Relaxed structures from a DFT study of B at the coincidence interface of Ir(111) with bcc Ta(110)

They can include metastable forms and reference structures, such as a clean host or a free molecule. Learned potentials proposed many of the starting structures, and made any amorphous part.

A periodic cell (BIr72Ta40), relaxed in r2SCAN with the first 22 atoms held:
113
Lattice="-4.078 7.0634 0 -6.7967 -7.0634 0 -0.947 -0.6161 22.7645" pbc="T T T"
Ta -8.378 -6.227 19.543
Ta -6.576 -2.019 19.515
Ta -7.019 0.836 19.543
Ta -5.216 5.044 19.515
Ta -5.884 -4.932 19.557
Ta -8.95 -3.5 19.553
Ta -9.434 -0.747 19.55
Ta -3.997 -0.747 19.55
Ta -4.524 2.131 19.557
Ta -7.591 3.563 19.553
Ir -7.077 -4.745 21.827
Ir -8.327 -2.372 21.829
Ir -5.56 -2.445 21.777
Ir -2.89 -2.372 21.829
Ir -2.92 2.25 21.818
Ir -8.357 2.25 21.818
Ir -5.717 2.318 21.827
Ir -4.201 4.618 21.777
Ir -7.022 -0.145 21.869
Ir -1.585 -0.145 21.869
Ir -9.772 0.006 21.919
Ir -4.335 0.006 21.919
Ir -7.431 -4.979 1.335
Ir -8.756 -2.625 1.33
Ir -6.052 -2.593 1.304
Ir -3.319 -2.625 1.334
Ir -10.135 -0.269 1.328
Ir -4.697 -0.269 1.331
Ir -7.452 -0.231 1.343
Ir -6.069 2.085 1.335
Ir -4.692 4.471 1.31
Ir -2.013 -0.231 1.351
Ir -8.805 2.139 1.355
Ir -3.366 2.138 1.354
Ir -6.066 -5.756 3.539
Ir -7.413 -3.402 3.547
Ir -4.701 -3.387 3.548
Ir -8.782 -1.049 3.526
Ir -6.068 -1.05 3.528
Ir -3.346 -1.05 3.541
Ir -7.432 1.31 3.536
Ir -4.707 1.304 3.54
Ir -1.992 1.312 3.545
Ir -6.051 3.662 3.546
Ir -3.34 3.675 3.542
Ir -4.707 6.021 3.54
Ir -10.132 -1.832 5.738
Ir -7.425 -1.836 5.748
Ir -4.709 -1.83 5.745
Ir -8.789 0.5 5.747
Ir -6.071 0.511 5.738
Ir -7.418 2.862 5.745
Ir -4.691 2.863 5.749
Ir -8.778 -4.192 5.759
Ir -6.062 -4.199 5.754
Ir -1.977 -1.838 5.752
Ir -3.346 0.504 5.757
Ir -0.637 0.52 5.758
Ir -6.049 -2.642 7.936
Ir -3.352 -2.627 7.918
Ir -8.761 2.044 7.937
Ir -3.32 2.047 7.949
Ir -6.063 2.065 7.933
Ir -4.667 4.427 7.93
Ir -7.424 -4.976 7.986
Ir -8.792 -2.623 7.965
Ir -10.164 -0.26 7.957
Ir -7.435 -0.288 7.986
Ir -4.728 -0.265 7.966
Ir -2 -0.289 7.994
Ir -5.974 3.597 10.045
Ir -4.763 -3.514 10.114
Ir -6.07 -5.774 10.243
Ir -7.42 -3.343 10.193
Ir -8.866 -1.074 10.241
Ir -3.387 -1.044 10.179
Ir -3.302 3.567 10.192
Ir -6.089 -1.112 10.275
Ir -7.336 1.232 10.322
Ir -4.695 1.31 10.3
Ir -4.715 5.95 10.267
Ir -1.916 1.224 10.356
B -3.299 -2.817 11.322
Ta -10.894 0.177 12.548
Ta -8.543 1.63 12.543
Ta -3.621 4.48 12.536
Ta -7.434 -4.185 12.559
Ta -5.075 -2.574 12.619
Ta -7.892 -1.312 12.56
Ta -2.401 -1.208 12.609
Ta -5.554 0.177 12.555
Ta -3.138 1.613 12.577
Ta -6.009 2.902 12.595
Ta -5.924 -4.819 14.905
Ta -8.928 -3.408 14.877
Ta -6.495 -1.996 14.933
Ta -9.442 -0.584 14.909
Ta -4.014 -0.585 14.908
Ta -7.031 0.84 14.92
Ta -1.574 0.835 14.921
Ta -4.564 2.232 14.934
Ta -7.569 3.659 14.929
Ta -5.103 5.059 14.918
Ta -7.419 -4.164 17.201
Ta -4.997 -2.739 17.2
Ta -7.982 -1.322 17.199
Ta -2.539 -1.321 17.2
Ta -10.953 0.079 17.232
Ta -5.52 0.079 17.236
Ta -8.517 1.5 17.208
Ta -3.079 1.498 17.21
Ta -6.058 2.905 17.216
Ta -3.636 4.321 17.194

A periodic cell (BIr72Ta40), relaxed in r2SCAN with the first 22 atoms held:
113
Lattice="-4.078 7.0634 0 -6.7967 -7.0634 0 -0.947 -0.6161 22.7645" pbc="T T T"
Ta -8.378 -6.227 19.543
Ta -6.576 -2.019 19.515
Ta -7.019 0.836 19.543
Ta -5.216 5.044 19.515
Ta -5.884 -4.932 19.557
Ta -8.95 -3.5 19.553
Ta -9.434 -0.747 19.55
Ta -3.997 -0.747 19.55
Ta -4.524 2.131 19.557
Ta -7.591 3.563 19.553
Ir -7.077 -4.745 21.827
Ir -8.327 -2.372 21.829
Ir -5.56 -2.445 21.777
Ir -2.89 -2.372 21.829
Ir -2.92 2.25 21.818
Ir -8.357 2.25 21.818
Ir -5.717 2.318 21.827
Ir -4.201 4.618 21.777
Ir -7.022 -0.145 21.869
Ir -1.585 -0.145 21.869
Ir -9.772 0.006 21.919
Ir -4.335 0.006 21.919
Ir -7.401 -4.982 1.33
Ir -8.726 -2.625 1.332
Ir -6.022 -2.592 1.306
Ir -3.29 -2.625 1.332
Ir -10.11 -0.271 1.332
Ir -4.671 -0.27 1.332
Ir -1.986 -0.234 1.349
Ir -6.041 2.085 1.333
Ir -3.337 2.139 1.346
Ir -4.665 4.471 1.309
Ir -7.423 -0.232 1.351
Ir -8.774 2.138 1.355
Ir -6.018 -5.758 3.538
Ir -7.361 -3.406 3.541
Ir -4.651 -3.388 3.547
Ir -8.734 -1.054 3.54
Ir -3.297 -1.053 3.546
Ir -6.017 -1.045 3.539
Ir -7.382 1.315 3.539
Ir -4.654 1.311 3.531
Ir -1.946 1.306 3.527
Ir -6.002 3.662 3.545
Ir -3.293 3.672 3.543
Ir -4.66 6.016 3.542
Ir -7.368 -6.55 5.747
Ir -8.713 -4.212 5.732
Ir -10.072 -1.844 5.746
Ir -7.344 -1.849 5.748
Ir -8.711 0.506 5.743
Ir -5.995 0.525 5.735
Ir -5.993 -4.204 5.756
Ir -4.632 -1.835 5.752
Ir -1.913 -1.842 5.768
Ir -3.28 0.505 5.751
Ir -7.356 2.872 5.758
Ir -4.638 2.866 5.756
Ir -8.698 -2.678 7.922
Ir -5.939 -2.66 7.939
Ir -10.079 -0.271 7.918
Ir -7.324 -0.267 7.926
Ir -3.256 2.052 7.949
Ir -7.345 -4.992 7.976
Ir -3.257 -2.627 7.973
Ir -4.645 -0.261 7.956
Ir -1.91 -0.288 7.999
Ir -8.697 2.048 7.963
Ir -5.986 2.091 7.975
Ir -4.584 4.416 7.967
Ir -8.617 -1.135 10
Ir -5.967 -5.773 10.221
Ir -4.525 -3.508 10.218
Ir -7.267 -3.392 10.189
Ir -5.98 -1.109 10.248
Ir -3.321 -1.055 10.184
Ir -4.63 1.294 10.247
Ir -3.166 3.541 10.24
Ir -5.929 3.702 10.2
Ir -4.627 5.963 10.271
Ir -7.264 1.231 10.355
Ir -1.836 1.235 10.364
B -9.768 -0.445 11.447
Ta -5.157 -2.686 12.529
Ta -7.948 -1.341 12.543
Ta -5.638 0.124 12.546
Ta -3.808 4.449 12.523
Ta -7.664 -4.098 12.573
Ta -2.598 -1.41 12.556
Ta -8.701 1.522 12.559
Ta -3.274 1.548 12.552
Ta -6.207 2.848 12.553
Ta -7.243 -6.791 12.728
Ta -6.037 -4.845 14.908
Ta -9.057 -3.39 14.899
Ta -3.592 -3.445 14.877
Ta -6.56 -2.034 14.916
Ta -9.57 -0.592 14.948
Ta -4.127 -0.625 14.896
Ta -7.124 0.796 14.907
Ta -4.674 2.211 14.901
Ta -5.223 5.039 14.901
Ta -1.747 0.838 14.993
Ta -7.469 -4.161 17.215
Ta -5.047 -2.761 17.185
Ta -8.03 -1.327 17.206
Ta -2.597 -1.342 17.201
Ta -11.005 0.072 17.246
Ta -5.57 0.06 17.222
Ta -8.565 1.487 17.206
Ta -3.142 1.494 17.218
Ta -6.109 2.886 17.201
Ta -3.694 4.32 17.189

A periodic cell (BIr72Ta40), relaxed in r2SCAN with the first 22 atoms held:
113
Lattice="-4.078 7.0634 0 -6.7967 -7.0634 0 -0.947 -0.6161 22.7645" pbc="T T T"
Ta -8.378 -6.227 19.543
Ta -6.576 -2.019 19.515
Ta -7.019 0.836 19.543
Ta -5.216 5.044 19.515
Ta -5.884 -4.932 19.557
Ta -8.95 -3.5 19.553
Ta -9.434 -0.747 19.55
Ta -3.997 -0.747 19.55
Ta -4.524 2.131 19.557
Ta -7.591 3.563 19.553
Ir -7.077 -4.745 21.827
Ir -8.327 -2.372 21.829
Ir -5.56 -2.445 21.777
Ir -2.89 -2.372 21.829
Ir -2.92 2.25 21.818
Ir -8.357 2.25 21.818
Ir -5.717 2.318 21.827
Ir -4.201 4.618 21.777
Ir -7.022 -0.145 21.869
Ir -1.585 -0.145 21.869
Ir -9.772 0.006 21.919
Ir -4.335 0.006 21.919
Ir -7.43 -4.948 1.331
Ir -8.756 -2.59 1.329
Ir -6.051 -2.561 1.305
Ir -3.318 -2.591 1.331
Ir -10.136 -0.234 1.335
Ir -7.449 -0.198 1.349
Ir -4.699 -0.236 1.337
Ir -2.013 -0.199 1.349
Ir -6.071 2.117 1.339
Ir -3.366 2.171 1.349
Ir -4.692 4.503 1.304
Ir -8.804 2.17 1.351
Ir -6.072 -5.705 3.539
Ir -7.416 -3.345 3.532
Ir -4.7 -3.331 3.544
Ir -8.784 -0.997 3.539
Ir -6.064 -0.99 3.542
Ir -3.344 -0.999 3.543
Ir -7.429 1.368 3.546
Ir -4.705 1.361 3.541
Ir -1.992 1.367 3.535
Ir -6.051 3.719 3.537
Ir -3.337 3.734 3.54
Ir -4.706 6.073 3.544
Ir -6.062 -4.125 5.728
Ir -7.42 -1.769 5.749
Ir -8.79 0.579 5.744
Ir -4.689 2.942 5.734
Ir -7.417 2.951 5.748
Ir -7.436 -6.475 5.757
Ir -8.778 -4.12 5.754
Ir -10.14 -1.763 5.76
Ir -4.7 -1.762 5.756
Ir -1.98 -1.767 5.759
Ir -6.067 0.592 5.751
Ir -3.342 0.576 5.751
Ir -6.046 -2.562 7.945
Ir -7.434 -0.191 7.938
Ir -8.787 2.149 7.919
Ir -6.041 2.188 7.931
Ir -7.417 -4.881 7.95
Ir -8.778 -2.522 7.971
Ir -3.337 -2.522 7.968
Ir -10.17 -0.171 7.983
Ir -4.724 -0.171 7.966
Ir -1.996 -0.196 7.99
Ir -3.333 2.136 7.955
Ir -4.677 4.497 7.952
Ir -4.668 -3.363 10.143
Ir -7.399 1.509 10.09
Ir -3.289 3.674 10.144
Ir -7.408 -3.274 10.237
Ir -8.889 -0.975 10.242
Ir -6.042 -1.02 10.151
Ir -1.931 1.362 10.236
Ir -6.037 3.817 10.244
Ir -4.765 6.046 10.229
Ir -6.079 -5.625 10.294
Ir -4.725 1.421 10.322
Ir -3.423 -0.904 10.352
B -7.372 -0.028 11.337
Ta -7.461 -4.416 12.541
Ta -10.98 -0.047 12.539
Ta -3.143 1.375 12.539
Ta -6.115 2.64 12.535
Ta -3.783 4.237 12.539
Ta -5.076 -2.821 12.558
Ta -2.488 -1.536 12.588
Ta -5.477 -0.103 12.629
Ta -8.621 1.389 12.576
Ta -7.995 -1.652 12.663
Ta -5.965 -4.982 14.926
Ta -8.972 -3.572 14.874
Ta -6.498 -2.161 14.937
Ta -4.034 -0.75 14.935
Ta -9.493 -0.741 14.925
Ta -7.054 0.679 14.943
Ta -1.62 0.673 14.893
Ta -4.602 2.08 14.902
Ta -7.596 3.491 14.875
Ta -5.141 4.901 14.914
Ta -7.432 -4.237 17.208
Ta -5.01 -2.822 17.201
Ta -8.002 -1.402 17.207
Ta -2.56 -1.402 17.199
Ta -10.97 0.008 17.231
Ta -5.532 0.006 17.24
Ta -8.531 1.423 17.212
Ta -3.093 1.428 17.2
Ta -6.074 2.825 17.207
Ta -3.657 4.244 17.192

A periodic cell (BIr72Ta40), relaxed in r2SCAN with the first 22 atoms held:
113
Lattice="-4.078 7.0634 0 -6.7967 -7.0634 0 -0.947 -0.6161 22.7645" pbc="T T T"
Ta -8.378 -6.227 19.543
Ta -6.576 -2.019 19.515
Ta -7.019 0.836 19.543
Ta -5.216 5.044 19.515
Ta -5.884 -4.932 19.557
Ta -8.95 -3.5 19.553
Ta -9.434 -0.747 19.55
Ta -3.997 -0.747 19.55
Ta -4.524 2.131 19.557
Ta -7.591 3.563 19.553
Ir -7.077 -4.745 21.827
Ir -8.327 -2.372 21.829
Ir -5.56 -2.445 21.777
Ir -2.89 -2.372 21.829
Ir -2.92 2.25 21.818
Ir -8.357 2.25 21.818
Ir -5.717 2.318 21.827
Ir -4.201 4.618 21.777
Ir -7.022 -0.145 21.869
Ir -1.585 -0.145 21.869
Ir -9.772 0.006 21.919
Ir -4.335 0.006 21.919
Ir -7.456 -4.951 1.338
Ir -4.753 -4.899 1.348
Ir -8.782 -2.597 1.331
Ir -6.078 -2.567 1.306
Ir -3.345 -2.594 1.331
Ir -10.158 -0.238 1.335
Ir -7.474 -0.203 1.344
Ir -4.722 -0.239 1.33
Ir -2.036 -0.201 1.349
Ir -6.098 2.112 1.333
Ir -4.716 4.499 1.308
Ir -3.393 2.165 1.351
Ir -6.109 -5.712 3.542
Ir -7.456 -3.353 3.542
Ir -4.745 -3.341 3.54
Ir -8.823 -1.006 3.536
Ir -6.112 -1.002 3.529
Ir -3.389 -1.006 3.537
Ir -7.468 1.36 3.541
Ir -4.755 1.352 3.533
Ir -2.036 1.361 3.548
Ir -6.098 3.711 3.534
Ir -3.383 3.724 3.545
Ir -4.748 6.066 3.54
Ir -6.113 -4.136 5.747
Ir -4.774 -1.771 5.744
Ir -2.049 -1.772 5.744
Ir -8.834 0.566 5.74
Ir -6.132 0.573 5.748
Ir -3.412 0.574 5.74
Ir -4.755 2.926 5.734
Ir -7.481 -1.78 5.758
Ir -0.691 0.583 5.753
Ir -7.479 2.933 5.751
Ir -2.036 2.936 5.758
Ir -3.399 5.293 5.751
Ir -3.449 -2.523 7.944
Ir -10.22 -0.189 7.946
Ir -8.832 2.113 7.946
Ir -6.113 2.16 7.934
Ir -4.773 4.504 7.91
Ir -7.475 -4.889 7.954
Ir -6.127 -2.574 7.956
Ir -8.874 -2.539 7.985
Ir -7.504 -0.213 7.994
Ir -4.795 -0.192 7.957
Ir -2.09 -0.189 7.952
Ir -3.397 2.149 7.961
Ir -4.784 -3.406 10.136
Ir -6.219 3.734 10.08
Ir -4.832 6.146 10.088
Ir -7.518 -3.259 10.234
Ir -6.176 -1.04 10.239
Ir -7.428 1.361 10.236
Ir -2.017 1.379 10.201
Ir -3.421 3.681 10.185
Ir -6.151 -5.677 10.29
Ir -4.786 1.395 10.257
Ir -8.927 -0.956 10.369
Ir -3.514 -0.933 10.367
B -4.884 4.58 11.392
Ta -7.303 -4.388 12.523
Ta -4.931 -2.718 12.541
Ta -10.813 -0.147 12.524
Ta -5.433 0.028 12.532
Ta -3.04 1.387 12.54
Ta -8.522 1.459 12.526
Ta -5.94 2.766 12.512
Ta -7.755 -1.453 12.576
Ta -2.415 -1.446 12.632
Ta -3.296 4.194 12.824
Ta -7.493 3.534 14.845
Ta -5.85 -4.941 14.89
Ta -6.39 -2.113 14.914
Ta -9.376 -0.706 14.921
Ta -3.967 -0.695 14.926
Ta -6.972 0.727 14.884
Ta -1.499 0.679 14.886
Ta -4.508 2.118 14.906
Ta -8.781 -3.589 14.974
Ta -5.041 4.941 14.987
Ta -7.371 -4.229 17.219
Ta -4.958 -2.792 17.186
Ta -7.939 -1.377 17.206
Ta -2.514 -1.386 17.206
Ta -10.925 0.019 17.238
Ta -5.489 0.035 17.227
Ta -8.488 1.441 17.193
Ta -3.053 1.426 17.214
Ta -6.031 2.845 17.201
Ta -3.602 4.259 17.23

A periodic cell (BIr72Ta40), relaxed in r2SCAN with the first 22 atoms held:
113
Lattice="-4.078 7.0634 0 -6.7967 -7.0634 0 -0.947 -0.6161 22.7645" pbc="T T T"
Ta -8.378 -6.227 19.543
Ta -6.576 -2.019 19.515
Ta -7.019 0.836 19.543
Ta -5.216 5.044 19.515
Ta -5.884 -4.932 19.557
Ta -8.95 -3.5 19.553
Ta -9.434 -0.747 19.55
Ta -3.997 -0.747 19.55
Ta -4.524 2.131 19.557
Ta -7.591 3.563 19.553
Ir -7.077 -4.745 21.827
Ir -8.327 -2.372 21.829
Ir -5.56 -2.445 21.777
Ir -2.89 -2.372 21.829
Ir -2.92 2.25 21.818
Ir -8.357 2.25 21.818
Ir -5.717 2.318 21.827
Ir -4.201 4.618 21.777
Ir -7.022 -0.145 21.869
Ir -1.585 -0.145 21.869
Ir -9.772 0.006 21.919
Ir -4.335 0.006 21.919
Ir -7.439 -4.949 1.336
Ir -8.765 -2.594 1.327
Ir -6.059 -2.564 1.305
Ir -3.326 -2.595 1.333
Ir -10.145 -0.237 1.329
Ir -7.46 -0.2 1.345
Ir -4.705 -0.238 1.334
Ir -2.019 -0.2 1.348
Ir -6.078 2.114 1.339
Ir -4.699 4.5 1.306
Ir -4.734 -4.897 1.353
Ir -3.376 2.166 1.353
Ir -6.082 -5.709 3.543
Ir -7.427 -3.352 3.536
Ir -4.714 -3.336 3.543
Ir -8.799 -1.003 3.528
Ir -6.079 -0.994 3.534
Ir -3.358 -1.002 3.539
Ir -7.443 1.361 3.546
Ir -4.722 1.354 3.545
Ir -2.006 1.36 3.549
Ir -6.066 3.712 3.539
Ir -3.355 3.724 3.544
Ir -4.719 6.069 3.536
Ir -6.079 -4.132 5.742
Ir -10.156 -1.765 5.745
Ir -7.456 -1.764 5.725
Ir -4.721 -1.764 5.746
Ir -4.713 2.93 5.749
Ir -7.452 -6.483 5.759
Ir -8.798 -4.126 5.754
Ir -1.996 -1.774 5.753
Ir -8.806 0.57 5.75
Ir -6.093 0.582 5.76
Ir -3.366 0.567 5.754
Ir -7.434 2.936 5.751
Ir -6.105 -2.533 7.886
Ir -3.37 -2.521 7.932
Ir -8.803 2.135 7.93
Ir -4.703 4.496 7.944
Ir -7.437 -4.885 7.962
Ir -8.81 -2.532 7.965
Ir -10.188 -0.181 7.971
Ir -7.466 -0.195 7.994
Ir -4.753 -0.181 7.977
Ir -2.017 -0.207 7.992
Ir -3.345 2.123 7.952
Ir -6.074 2.17 7.952
Ir -4.771 -3.337 10.024
Ir -3.33 3.664 10.129
Ir -7.425 -3.263 10.215
Ir -6.136 -1.033 10.25
Ir -7.382 1.356 10.244
Ir -1.947 1.355 10.23
Ir -6.024 3.777 10.199
Ir -4.768 6.032 10.233
Ir -6.111 -5.669 10.292
Ir -8.878 -0.936 10.323
Ir -3.434 -0.919 10.313
Ir -4.724 1.402 10.298
B -7.571 3.184 11.453
Ta -7.45 -4.352 12.532
Ta -10.978 -0.027 12.543
Ta -3.088 1.368 12.538
Ta -3.616 4.308 12.535
Ta -5.117 -2.768 12.575
Ta -2.46 -1.567 12.55
Ta -7.899 -1.473 12.588
Ta -5.464 -0.056 12.555
Ta -8.573 1.375 12.565
Ta -5.893 2.645 12.688
Ta -5.94 -4.955 14.903
Ta -8.921 -3.546 14.876
Ta -6.491 -2.131 14.938
Ta -4.006 -0.754 14.913
Ta -9.469 -0.716 14.913
Ta -7.028 0.693 14.907
Ta -1.591 0.685 14.894
Ta -7.561 3.502 14.937
Ta -5.104 4.908 14.9
Ta -4.52 2.07 14.961
Ta -7.417 -4.224 17.203
Ta -4.999 -2.813 17.206
Ta -7.986 -1.385 17.2
Ta -2.543 -1.401 17.195
Ta -10.958 0.013 17.226
Ta -5.516 0.008 17.238
Ta -8.524 1.435 17.207
Ta -3.072 1.425 17.211
Ta -6.058 2.831 17.22
Ta -3.636 4.255 17.191

A periodic cell (BIr72Ta40), relaxed in r2SCAN with the first 22 atoms held:
113
Lattice="-4.078 7.0634 0 -6.7967 -7.0634 0 -0.947 -0.6161 22.7645" pbc="T T T"
Ta -8.378 -6.227 19.543
Ta -6.576 -2.019 19.515
Ta -7.019 0.836 19.543
Ta -5.216 5.044 19.515
Ta -5.884 -4.932 19.557
Ta -8.95 -3.5 19.553
Ta -9.434 -0.747 19.55
Ta -3.997 -0.747 19.55
Ta -4.524 2.131 19.557
Ta -7.591 3.563 19.553
Ir -7.077 -4.745 21.827
Ir -8.327 -2.372 21.829
Ir -5.56 -2.445 21.777
Ir -2.89 -2.372 21.829
Ir -2.92 2.25 21.818
Ir -8.357 2.25 21.818
Ir -5.717 2.318 21.827
Ir -4.201 4.618 21.777
Ir -7.022 -0.145 21.869
Ir -1.585 -0.145 21.869
Ir -9.772 0.006 21.919
Ir -4.335 0.006 21.919
Ir -7.42 -4.986 1.335
Ir -8.748 -2.634 1.328
Ir -6.041 -2.598 1.31
Ir -3.309 -2.632 1.333
Ir -10.126 -0.277 1.328
Ir -4.688 -0.276 1.333
Ir -7.44 -0.239 1.347
Ir -2.003 -0.24 1.348
Ir -6.06 2.079 1.333
Ir -4.683 4.464 1.303
Ir -8.794 2.131 1.356
Ir -3.358 2.131 1.351
Ir -6.051 -5.77 3.538
Ir -7.394 -3.415 3.546
Ir -4.683 -3.398 3.545
Ir -8.764 -1.068 3.531
Ir -6.052 -1.055 3.542
Ir -3.331 -1.061 3.542
Ir -7.413 1.299 3.538
Ir -4.691 1.294 3.542
Ir -1.978 1.298 3.537
Ir -6.034 3.651 3.543
Ir -3.325 3.659 3.535
Ir -4.69 6.006 3.535
Ir -7.41 -6.564 5.748
Ir -6.034 -4.217 5.747
Ir -10.119 -1.868 5.721
Ir -1.952 -1.854 5.747
Ir -8.759 0.478 5.74
Ir -7.391 2.855 5.749
Ir -8.758 -4.216 5.752
Ir -7.394 -1.861 5.759
Ir -4.679 -1.849 5.754
Ir -6.051 0.502 5.753
Ir -3.325 0.487 5.757
Ir -4.679 2.849 5.755
Ir -6.01 -2.669 7.936
Ir -3.311 -2.637 7.938
Ir -10.136 -0.318 7.906
Ir -8.731 2.022 7.908
Ir -3.302 2.03 7.944
Ir -7.399 -5.018 7.961
Ir -8.754 -2.664 7.956
Ir -7.406 -0.312 7.986
Ir -4.7 -0.274 7.968
Ir -1.976 -0.308 7.993
Ir -6.038 2.061 7.99
Ir -4.643 4.386 7.957
Ir -5.985 -5.897 10.104
Ir -4.582 -3.519 10.132
Ir -7.38 -3.408 10.195
Ir -8.821 -1.136 10.179
Ir -6.04 -1.126 10.249
Ir -3.403 -1.128 10.213
Ir -4.661 1.288 10.243
Ir -3.243 3.536 10.224
Ir -6.016 3.691 10.17
Ir -4.67 5.942 10.274
Ir -7.296 1.176 10.381
Ir -1.88 1.204 10.378
B -5.986 -4.356 11.437
Ta -6.945 -6.712 12.524
Ta -5.028 -2.548 12.524
Ta -2.424 -1.278 12.533
Ta -7.919 -1.214 12.544
Ta -5.553 0.198 12.545
Ta -3.693 4.551 12.52
Ta -8.528 1.611 12.644
Ta -3.208 1.611 12.566
Ta -6.068 2.919 12.558
Ta -7.695 -4 12.761
Ta -3.515 -3.371 14.86
Ta -6.497 -1.968 14.906
Ta -4.028 -0.564 14.883
Ta -9.5 -0.52 14.88
Ta -7.031 0.854 14.943
Ta -1.621 0.868 14.915
Ta -4.603 2.265 14.917
Ta -5.146 5.095 14.893
Ta -5.966 -4.786 14.979
Ta -9.017 -3.33 14.96
Ta -7.434 -4.139 17.233
Ta -5.005 -2.722 17.189
Ta -7.993 -1.294 17.204
Ta -2.551 -1.308 17.186
Ta -10.971 0.101 17.232
Ta -5.531 0.084 17.231
Ta -8.53 1.52 17.218
Ta -3.099 1.509 17.213
Ta -6.075 2.913 17.203
Ta -3.661 4.35 17.2

A periodic cell (BIr71Ta40), relaxed in r2SCAN with the first 22 atoms held:
112
Lattice="-4.078 7.0634 0 -6.7967 -7.0634 0 -0.947 -0.6161 22.7645" pbc="T T T"
Ta -8.378 -6.227 19.543
Ta -6.576 -2.019 19.515
Ta -7.019 0.836 19.543
Ta -5.216 5.044 19.515
Ta -5.884 -4.932 19.557
Ta -8.95 -3.5 19.553
Ta -9.434 -0.747 19.55
Ta -3.997 -0.747 19.55
Ta -4.524 2.131 19.557
Ta -7.591 3.563 19.553
Ir -7.077 -4.745 21.827
Ir -8.327 -2.372 21.829
Ir -5.56 -2.445 21.777
Ir -2.89 -2.372 21.829
Ir -2.92 2.25 21.818
Ir -8.357 2.25 21.818
Ir -5.717 2.318 21.827
Ir -4.201 4.618 21.777
Ir -7.022 -0.145 21.869
Ir -1.585 -0.145 21.869
Ir -9.772 0.006 21.919
Ir -4.335 0.006 21.919
Ir -7.444 -4.946 1.347
Ir -8.771 -2.593 1.34
Ir -6.068 -2.565 1.319
Ir -3.338 -2.59 1.348
Ir -10.151 -0.237 1.344
Ir -4.718 -0.236 1.347
Ir -6.088 2.116 1.348
Ir -4.707 4.498 1.316
Ir -4.742 -4.896 1.363
Ir -7.463 -0.201 1.361
Ir -2.029 -0.2 1.361
Ir -3.383 2.165 1.362
Ir -6.093 -5.711 3.556
Ir -7.436 -3.352 3.559
Ir -4.724 -3.338 3.576
Ir -8.809 -1.002 3.555
Ir -6.098 -0.995 3.565
Ir -3.367 -1.009 3.566
Ir -7.454 1.365 3.562
Ir -4.734 1.355 3.552
Ir -2.018 1.361 3.562
Ir -6.074 3.712 3.556
Ir -3.367 3.727 3.559
Ir -4.731 6.069 3.556
Ir -8.813 -4.123 5.769
Ir -6.094 -4.138 5.774
Ir -10.175 -1.774 5.778
Ir -7.456 -1.776 5.779
Ir -4.751 -1.764 5.78
Ir -2.024 -1.772 5.774
Ir -8.813 0.565 5.771
Ir -6.108 0.591 5.783
Ir -3.386 0.567 5.757
Ir -0.673 0.585 5.783
Ir -7.45 2.94 5.78
Ir -4.725 2.928 5.771
Ir -7.449 -4.897 7.969
Ir -6.101 -2.582 7.985
Ir -8.891 -2.53 8.033
Ir -3.424 -2.518 8.002
Ir -10.215 -0.18 7.99
Ir -7.473 -0.206 8.028
Ir -4.776 -0.173 7.985
Ir -2.058 -0.205 8.004
Ir -8.806 2.128 7.977
Ir -6.097 2.194 7.987
Ir -3.404 2.157 7.99
Ir -4.773 4.519 7.964
B -2.789 3.203 9.713
Ir -4.715 -3.4 10.18
Ir -6.177 -1.082 10.229
Ir -6.154 3.894 10.215
Ir -4.766 6.032 10.189
Ir -6.075 -5.638 10.272
Ir -7.582 -3.249 10.278
Ir -8.894 -0.87 10.332
Ir -7.18 1.336 10.32
Ir -1.878 1.332 10.339
Ir -3.514 -0.819 10.352
Ir -4.486 1.885 10.471
Ta -3.527 4.157 12.108
Ta -7.333 -4.376 12.549
Ta -2.367 -1.471 12.542
Ta -10.803 -0.108 12.496
Ta -5.482 0.066 12.48
Ta -8.507 1.478 12.508
Ta -4.958 -2.688 12.552
Ta -7.839 -1.47 12.554
Ta -3.018 1.32 12.633
Ta -6.019 2.797 12.565
Ta -8.906 -3.549 14.785
Ta -5.02 4.907 14.81
Ta -5.876 -4.953 14.892
Ta -6.452 -2.131 14.889
Ta -9.398 -0.71 14.875
Ta -3.986 -0.707 14.901
Ta -6.995 0.72 14.875
Ta -1.511 0.676 14.889
Ta -4.535 2.097 14.899
Ta -7.53 3.545 14.868
Ta -7.402 -4.231 17.183
Ta -4.979 -2.789 17.185
Ta -7.971 -1.394 17.172
Ta -2.513 -1.389 17.181
Ta -10.93 0.005 17.21
Ta -5.507 0.017 17.228
Ta -3.059 1.43 17.194
Ta -8.499 1.45 17.196
Ta -6.036 2.846 17.191
Ta -3.617 4.248 17.158
